Relaxed surfaces of KGeS4Sc4 (R-3m)

Miller indices refer to the conventional cell with roughly a = 3.8 Å, c = 49.7 Å. A slab's termination, or an adsorbate's site, needn't be the most stable one. Unless it was free, the lattice is the bulk crystal's, which may come from another functional.

A (0001) slab (2 Ge, 2 K, 8 S and 8 Sc atoms), relaxed in r2SCAN:
20
Lattice="3.7852 0 0 0 6.5561 0 0 0 32.0781" pbc="T T F"
K 0 6.551 7.939
S 0 2.189 10.014
S 1.893 5.46 10.008
Sc 1.893 1.112 11.363
Sc 0 4.349 11.36
S 1.893 3.281 12.898
S 0 6.552 12.894
Sc 0 2.184 14.513
Sc 1.893 5.465 14.514
Ge 1.893 1.093 16.039
Ge 0 4.371 16.039
Sc 0 0.002 17.565
Sc 1.893 3.277 17.564
S 0 2.189 19.184
S 1.893 5.461 19.18
Sc 1.893 1.073 20.715
Sc 0 4.392 20.719
S 1.893 3.281 22.07
S 0 6.553 22.064
K 0 2.191 24.139

A (0001) slab with K beyond the crystal's formula (1 Ge, 2 K, 4 S and 4 Sc atoms), relaxed in r2SCAN:
11
Lattice="3.7852 0 0 -1.8926 3.2781 0 0 0 32.0781" pbc="T T F"
K 0 0 7.852
S 0 2.185 9.996
Sc 1.893 1.093 11.406
S 0 0 12.905
Sc 0 2.185 14.512
Ge 1.893 1.093 16.039
Sc 0 0 17.566
S 0 2.185 19.173
Sc 1.893 1.093 20.672
S 0 0 22.082
K 0 2.185 24.226

A (0001) slab with GeS4Sc4 beyond the crystal's formula (2 Ge, 1 K, 8 S and 8 Sc atoms), relaxed in r2SCAN:
19
Lattice="3.7852 0 0 -1.8926 3.2781 0 0 0 44.1385" pbc="T T F"
S 0 0 7.774
Sc 0 2.185 8.954
S 1.893 1.093 10.647
Sc 0 0 12.238
Ge 0 2.185 13.794
Sc 1.893 1.093 15.34
S 0 0 16.943
Sc 0 2.185 18.457
S 1.893 1.093 19.841
K 0 0 22.069
S 0 2.185 24.297
Sc 1.893 1.093 25.681
S 0 0 27.195
Sc 0 2.185 28.798
Ge 1.893 1.093 30.344
Sc 0 0 31.9
S 0 2.185 33.492
Sc 1.893 1.093 35.184
S 0 0 36.365
